Relaxed structures from a DFT study of interstitial F in amorphous In-Ga-Zn oxide (In:Ga:Zn = 4:2:3)

They can include metastable forms and reference structures, such as a clean host or a free molecule. Learned potentials proposed many of the starting structures, and made any amorphous part.

A periodic cell (FGa16In32O96Zn24, charge -1), relaxed in r2SCAN:
169
Lattice="13.0016 0 0 0 13.0016 0 0 0 13.0016" pbc="T T T"
In 5.215 1.833 0.183
O 7.756 8.614 0.319
In 7.556 10.675 0.265
Zn 9.69 4.252 0.628
O 9.701 6.203 0.604
O 1.451 12.558 0.579
O 12.376 1.685 0.768
O 3.31 2.396 0.756
O 4.486 7.895 0.888
O 11.147 11.904 0.887
Ga 2.266 3.861 1.013
O 5.774 5.041 1.01
Ga 4.262 9.695 1.197
O 2.905 5.516 1.309
O 12.573 7.102 1.282
Zn 1.486 6.876 1.43
O 5.718 10.768 1.444
Zn 12.695 12.869 1.408
O 10.639 9.341 1.455
Ga 4.521 6.249 1.697
O 6.065 1.022 1.826
In 8.868 7.706 1.849
In 8.108 1.001 1.976
O 11.087 4.047 2.05
O 8.204 11.739 2.011
Ga 12.575 2.959 2.056
O 8.409 3.237 2.13
O 2.945 10.333 2.279
Zn 2.097 12.049 2.319
Zn 5.127 12.422 2.306
Ga 11.963 8.393 2.382
Zn 9.977 11.014 2.423
O 1.181 3.684 2.478
In 6.841 4.488 2.819
O 7.552 6.484 2.911
O 3.435 0.141 3.09
Zn 11.148 5.635 3.233
O 2.119 7.446 3.233
O 10.625 7.485 3.331
O 8.643 9.328 3.336
O 0.36 12.354 3.325
O 9.602 0.906 3.365
O 0.026 9.483 3.406
O 4.852 6.185 3.491
Zn 2.007 9.287 3.549
Zn 3.921 1.934 3.727
In 10.096 2.907 3.723
O 12.306 2.357 3.83
O 5.43 3.123 3.792
In 7.218 10.74 3.832
O 5.64 12.019 4.139
O 12.763 5.583 4.306
Ga 12.502 10.995 4.313
O 10.689 11.185 4.251
Zn 0.57 0.924 4.537
O 9.877 4.799 4.518
In 0.853 3.877 4.641
In 6.475 7.142 4.577
O 2.166 2.28 4.724
In 3.214 6.659 4.752
O 6.147 9.204 4.766
In 9.791 8.627 4.929
In 3.678 12.16 5.034
O 6.99 4.786 5.058
O 2.912 10.146 5.183
In 9.94 12.966 5.253
O 7.991 12.033 5.441
O 4.528 1.086 5.545
Ga 6.006 3.247 5.545
Zn 6.347 0.141 5.699
O 10.052 2.128 5.749
O 2.218 5.166 5.758
Ga 8.66 5.242 5.783
O 8.405 7.135 5.777
In 12.895 6.713 5.94
O 12.113 0.352 5.971
O 4.795 7.253 6.024
O 1.851 12.963 5.99
O 11.465 8.15 6.105
O 12.965 10.659 6.118
O 1.544 7.879 6.422
In 4.862 9.48 6.386
O 6.965 1.907 6.493
O 12.946 3.272 6.592
In 2.871 1.735 6.657
Ga 11.645 2.038 6.734
Ga 1.827 9.726 6.653
O 9.338 9.74 6.68
O 4.975 11.615 6.792
O 4.932 3.548 7.013
Ga 0.474 12.295 7.072
Zn 3.402 4.661 7.161
Zn 8.479 11.388 7.304
O 9.476 0.074 7.449
O 8.758 4.36 7.355
In 8.792 2.25 7.513
In 11.513 9.546 7.648
In 8.261 8.175 7.699
O 12.923 5.975 7.921
Zn 5.381 7.039 7.945
O 6.245 8.936 7.911
O 3.289 9.131 7.852
O 1.589 11.003 7.983
O 2.34 3.159 8.109
O 7.152 6.516 8.296
O 3.779 0.927 8.445
O 10.758 2.266 8.447
Ga 4.807 12.398 8.449
O 12.948 0.297 8.513
In 0.525 4.056 8.478
O 3.805 6.1 8.476
In 1.877 7.316 8.548
In 5.691 2.319 8.597
O 10.102 8.245 8.778
O 6.311 0.32 9.008
O 12.922 8.438 9.04
In 10.872 0.156 9.103
O 8.042 10.764 9.12
O 11.06 11.016 9.069
In 8.089 5.082 9.334
In 11.492 6.772 9.344
O 7.628 2.946 9.391
Ga 2.658 10.287 9.384
O 10.078 5.348 9.713
O 4.432 11.038 9.667
Zn 2.886 2.079 9.799
O 1.819 5.407 9.882
In 6.244 9.75 9.854
O 4.391 3.331 9.986
Ga 3.641 5.014 10.024
Zn 10.721 3.607 10.086
Zn 7.599 12.407 10.149
O 12.607 3.561 10.216
O 2.345 8.59 10.231
Zn 0.683 12.774 10.22
In 9.753 9.826 10.255
O 9.152 0.512 10.413
F 8.073 8.477 10.413
O 1.778 11.329 10.663
O 1.636 1.383 11.024
O 5.513 8.241 11.017
O 11.89 0.469 11.105
O 12.389 6.546 11.23
O 7.305 5.649 11.297
In 0.343 8.529 11.251
In 8.234 2.266 11.367
O 6.6 11.242 11.47
O 4.333 5.665 11.584
O 11.055 8.777 11.604
Zn 0.987 5.537 11.677
Zn 4.635 11.545 11.687
In 12.896 2.311 11.819
In 3.669 7.852 11.844
O 9.971 3.252 11.915
Zn 7.128 7.484 11.909
O 4.305 0.332 12.133
O 6.424 3.046 12.104
O 9.536 10.949 12.074
Ga 5.921 4.841 12.163
In 10.219 12.991 12.296
O 1.744 7.283 12.463
O 3.573 10.093 12.502
Zn 1.761 10.916 12.557
Zn 2.529 0.871 12.697
O 0.975 3.934 12.697
Zn 11.207 6.915 12.725
O 0.093 9.98 12.735
Ga 11.232 10.167 12.904
O 8.48 0.882 12.961

A periodic cell (FGa16In32O96Zn24, charge -1), relaxed in HSE06:
169
Lattice="13.0016 0 0 0 13.0016 0 0 0 13.0016" pbc="T T T"
In 5.207 1.832 0.192
O 7.75 8.611 0.339
In 7.538 10.659 0.272
Zn 9.679 4.272 0.641
O 9.706 6.223 0.621
O 1.463 12.557 0.581
O 3.311 2.41 0.744
O 12.408 1.708 0.765
O 4.47 7.898 0.879
O 11.156 11.913 0.863
Ga 2.257 3.864 1.016
O 5.788 5.051 1.002
Ga 4.242 9.698 1.185
O 2.908 5.515 1.31
O 12.592 7.147 1.28
Zn 1.502 6.893 1.428
O 5.69 10.78 1.399
Zn 12.703 12.88 1.393
O 10.647 9.358 1.462
Ga 4.526 6.25 1.672
O 6.083 1.018 1.808
In 8.863 7.707 1.86
In 8.113 1.013 1.963
O 8.193 11.724 2.008
Ga 12.572 2.973 2.063
O 8.394 3.251 2.142
O 11.081 4.051 2.064
O 2.925 10.32 2.266
Zn 2.104 12.051 2.323
Zn 5.157 12.419 2.32
Ga 11.958 8.405 2.394
Zn 9.984 11.037 2.41
O 1.179 3.694 2.485
In 6.828 4.493 2.827
O 7.561 6.482 2.924
O 3.453 0.122 3.11
O 2.141 7.446 3.249
Zn 11.148 5.63 3.275
O 10.629 7.484 3.333
O 0.363 12.358 3.322
O 9.57 0.929 3.373
O 8.649 9.313 3.364
O 0.018 9.489 3.423
O 4.877 6.187 3.463
Zn 2.004 9.286 3.559
In 10.09 2.912 3.724
Zn 3.908 1.926 3.755
O 12.299 2.371 3.829
O 5.42 3.121 3.8
In 7.254 10.741 3.872
O 5.659 12.003 4.149
O 10.697 11.241 4.23
Ga 12.498 11.009 4.316
O 12.764 5.582 4.352
Zn 0.556 0.923 4.54
O 9.872 4.786 4.538
In 6.48 7.16 4.562
O 2.143 2.269 4.744
In 0.85 3.875 4.654
In 3.249 6.617 4.718
O 6.162 9.209 4.78
In 9.78 8.582 4.943
O 6.985 4.773 5.048
In 3.692 12.152 5.042
O 2.915 10.148 5.191
In 9.941 12.982 5.246
O 8.011 12.032 5.446
Ga 6.013 3.238 5.547
O 4.516 1.076 5.558
Zn 6.355 0.136 5.7
O 10.053 2.125 5.747
O 2.26 5.147 5.728
Ga 8.641 5.228 5.785
O 8.394 7.119 5.787
O 12.119 0.365 5.968
In 12.89 6.721 5.969
O 4.803 7.252 5.995
O 1.861 12.943 6.006
O 11.458 8.144 6.117
O 12.944 10.665 6.12
In 4.876 9.479 6.393
O 6.979 1.898 6.475
O 1.52 7.881 6.477
O 12.93 3.28 6.601
In 2.858 1.707 6.663
Ga 11.639 2.039 6.735
Ga 1.846 9.718 6.663
O 9.329 9.71 6.674
O 4.98 11.61 6.795
O 4.957 3.541 7.023
Ga 0.468 12.28 7.068
Zn 3.409 4.639 7.163
Zn 8.514 11.374 7.308
O 9.486 0.075 7.442
O 8.72 4.342 7.351
In 8.791 2.247 7.504
In 8.26 8.163 7.705
In 11.507 9.534 7.657
O 3.31 9.143 7.845
O 12.916 5.969 7.933
Zn 5.388 7.022 7.916
O 6.252 8.926 7.913
O 1.569 10.976 7.987
O 2.323 3.147 8.089
O 7.159 6.516 8.314
O 3.777 0.922 8.442
O 10.747 2.257 8.44
Ga 4.81 12.402 8.445
O 12.926 0.265 8.508
In 0.521 4.057 8.476
O 3.803 6.097 8.464
In 5.692 2.324 8.604
In 1.873 7.313 8.559
O 10.094 8.243 8.782
O 6.302 0.332 9.007
In 10.863 0.156 9.1
O 12.903 8.428 9.056
O 8.036 10.755 9.122
O 11.03 11.009 9.053
In 8.089 5.074 9.334
O 7.622 2.946 9.396
In 11.484 6.774 9.351
Ga 2.662 10.293 9.381
O 10.079 5.341 9.66
O 4.444 11.039 9.658
Zn 2.884 2.081 9.785
In 6.242 9.747 9.849
O 1.827 5.411 9.87
O 4.383 3.338 9.966
Ga 3.649 5.025 10.017
Zn 10.724 3.615 10.093
Zn 7.593 12.4 10.139
O 12.611 3.544 10.207
O 2.338 8.594 10.215
Zn 0.677 12.782 10.217
In 9.752 9.822 10.256
O 9.142 0.513 10.415
F 8.075 8.485 10.427
O 1.806 11.358 10.649
O 1.637 1.389 11.023
O 5.509 8.259 11.024
O 11.877 0.488 11.103
O 12.38 6.547 11.23
In 0.335 8.515 11.244
O 7.301 5.645 11.292
In 8.232 2.269 11.37
O 6.608 11.23 11.471
O 4.347 5.669 11.571
O 11.04 8.773 11.608
Zn 0.987 5.542 11.665
Zn 4.645 11.541 11.691
In 12.913 2.315 11.816
In 3.668 7.867 11.835
O 9.93 3.296 11.902
Zn 7.124 7.488 11.907
O 6.412 3.032 12.104
O 9.539 10.945 12.069
O 4.317 0.326 12.156
Ga 5.925 4.832 12.157
In 10.214 12.974 12.277
O 1.752 7.288 12.444
O 3.561 10.087 12.489
Zn 1.753 10.925 12.537
Zn 2.538 0.87 12.691
O 0.979 3.941 12.693
Zn 11.211 6.943 12.742
O 0.082 9.991 12.677
Ga 11.227 10.165 12.899
O 8.524 0.91 12.968

A periodic cell (Ga16In32O96Zn24), relaxed in r2SCAN:
168
Lattice="13.0016 0 0 0 13.0016 0 0 0 13.0016" pbc="T T T"
In 5.189 1.881 0.208
O 7.852 8.668 0.233
In 7.534 10.733 0.282
O 9.694 6.235 0.632
O 1.44 12.575 0.606
Zn 9.664 4.28 0.663
O 12.361 1.712 0.799
O 3.285 2.421 0.798
O 4.54 7.916 0.863
O 11.139 11.931 0.929
Ga 2.24 3.888 1.045
O 5.762 5.065 1.012
Ga 4.249 9.708 1.2
O 2.896 5.543 1.303
O 12.569 7.126 1.326
Zn 1.485 6.912 1.438
O 5.696 10.796 1.443
Zn 12.69 12.901 1.444
O 10.629 9.37 1.521
Ga 4.508 6.275 1.693
O 6.041 1.043 1.835
In 8.879 7.748 1.867
In 8.079 1.036 2.012
O 8.182 11.761 2.046
Ga 12.549 2.988 2.088
O 11.06 4.075 2.084
O 8.387 3.268 2.164
O 2.91 10.338 2.256
Zn 5.106 12.448 2.329
Ga 11.963 8.413 2.432
Zn 2.077 12.062 2.352
O 1.151 3.728 2.505
Zn 9.957 11.056 2.464
In 6.808 4.52 2.837
O 7.542 6.524 2.902
O 3.412 0.161 3.117
O 2.162 7.481 3.221
Zn 11.14 5.659 3.269
O 9.567 0.928 3.408
O 10.622 7.512 3.384
O 8.607 9.336 3.376
O 0.337 12.37 3.359
O 4.854 6.191 3.485
O 0.014 9.488 3.481
Zn 1.998 9.312 3.57
Zn 3.892 1.961 3.757
In 10.066 2.934 3.756
O 5.406 3.143 3.817
O 12.278 2.386 3.863
In 7.199 10.774 3.867
O 5.626 12.063 4.162
O 12.762 5.632 4.335
O 10.659 11.197 4.295
Ga 12.475 11.018 4.351
Zn 0.537 0.949 4.564
O 9.88 4.829 4.568
In 6.458 7.19 4.559
O 2.133 2.304 4.748
In 0.829 3.908 4.669
In 3.212 6.647 4.743
O 6.084 9.239 4.745
In 9.777 8.656 4.965
O 6.972 4.818 5.055
In 3.65 12.198 5.061
O 2.869 10.183 5.198
In 9.905 12.989 5.297
O 7.966 12.034 5.5
O 4.493 1.119 5.584
Ga 5.991 3.28 5.566
Zn 6.325 0.168 5.727
O 10.016 2.155 5.786
O 2.208 5.19 5.78
Ga 8.631 5.281 5.791
O 8.352 7.176 5.813
O 12.073 0.383 6.01
In 12.849 6.729 5.993
O 4.785 7.267 6.025
O 1.81 12.988 6.018
O 11.36 8.096 6.246
O 12.907 10.676 6.165
In 4.803 9.5 6.369
O 6.942 1.929 6.513
O 1.484 7.916 6.459
O 12.915 3.318 6.624
In 2.825 1.758 6.685
Ga 1.785 9.757 6.673
O 9.348 9.774 6.736
Ga 11.617 2.082 6.758
O 4.93 11.633 6.805
O 4.95 3.604 7.052
Ga 0.432 12.327 7.106
Zn 3.393 4.675 7.176
O 8.655 4.406 7.371
Zn 8.481 11.404 7.373
O 9.432 0.093 7.507
In 8.758 2.287 7.542
In 8.218 8.239 7.705
In 11.48 9.58 7.698
Zn 5.371 7.055 7.933
O 6.202 9.004 7.892
O 3.257 9.16 7.862
O 12.923 6.02 7.984
O 1.556 11.036 8.003
O 2.323 3.187 8.135
Ga 4.767 12.429 8.449
O 3.773 0.971 8.472
O 10.722 2.308 8.47
In 0.508 4.087 8.515
O 3.792 6.128 8.484
O 7.127 6.663 8.504
O 12.929 0.331 8.552
In 5.673 2.33 8.615
In 1.854 7.321 8.557
O 6.31 0.297 8.996
O 9.929 8.274 8.978
In 10.857 0.215 9.139
O 12.847 8.492 9.092
O 11.037 11.067 9.097
O 8.037 10.638 9.232
In 8.074 5.106 9.348
O 7.605 2.967 9.42
In 11.452 6.825 9.393
Ga 2.603 10.302 9.399
O 10.069 5.364 9.697
O 4.362 11.09 9.692
Zn 2.869 2.109 9.836
In 6.119 9.828 9.822
O 1.817 5.426 9.913
O 4.38 3.354 10.017
Ga 3.637 5.039 10.03
Zn 10.707 3.639 10.131
O 12.59 3.579 10.247
O 2.345 8.585 10.232
Zn 7.579 12.408 10.178
In 9.793 9.911 10.333
Zn 0.657 12.783 10.258
O 9.123 0.512 10.447
O 1.673 11.275 10.697
O 1.621 1.386 11.05
O 5.623 8.276 11.02
O 11.867 0.502 11.14
O 7.339 5.689 11.347
O 12.381 6.59 11.266
In 0.348 8.568 11.293
In 8.216 2.278 11.392
O 6.561 11.271 11.479
O 4.368 5.732 11.561
Zn 0.986 5.573 11.702
O 11.042 8.828 11.668
Zn 4.61 11.597 11.733
In 12.894 2.335 11.849
In 3.698 7.875 11.832
O 9.94 3.283 11.943
Zn 7.132 7.482 11.974
O 4.283 0.384 12.142
O 6.409 3.074 12.116
O 9.51 10.996 12.133
Ga 5.925 4.867 12.171
In 10.211 0.033 12.346
O 1.761 7.321 12.479
O 3.577 10.097 12.488
Zn 1.753 10.924 12.605
Zn 2.508 0.901 12.738
O 0.963 3.964 12.717
Zn 11.223 6.925 12.781
O 0.096 9.97 12.828
O 8.463 0.907 12.998
Ga 11.24 10.197 12.981
